Relaxed crystal structures

Ho2PoS2 (Immm), relaxed in HSE06:
{"group": "Immm", "cell": {"a": 4.214, "b": 5.309, "c": 13.665}, "sites": [["Ho", "4i", 0, 0, 0.1685], ["Po", "2b", 0, 0.5, 0.5], ["S", "4j", 0.5, 0, 0.2933]]}

Ho2SeS2 (Immm), relaxed in HSE06:
{"group": "Immm", "cell": {"a": 4.005, "b": 5.338, "c": 12.699}, "sites": [["Ho", "4i", 0, 0, 0.1602], ["Se", "2b", 0, 0.5, 0.5], ["S", "4j", 0.5, 0, 0.303]]}

Dy2TeSe2 (Immm), relaxed in HSE06:
{"group": "Immm", "cell": {"a": 4.232, "b": 5.629, "c": 13.46}, "sites": [["Dy", "4i", 0, 0, 0.1646], ["Te", "2b", 0, 0.5, 0.5], ["Se", "4j", 0.5, 0, 0.3056]]}
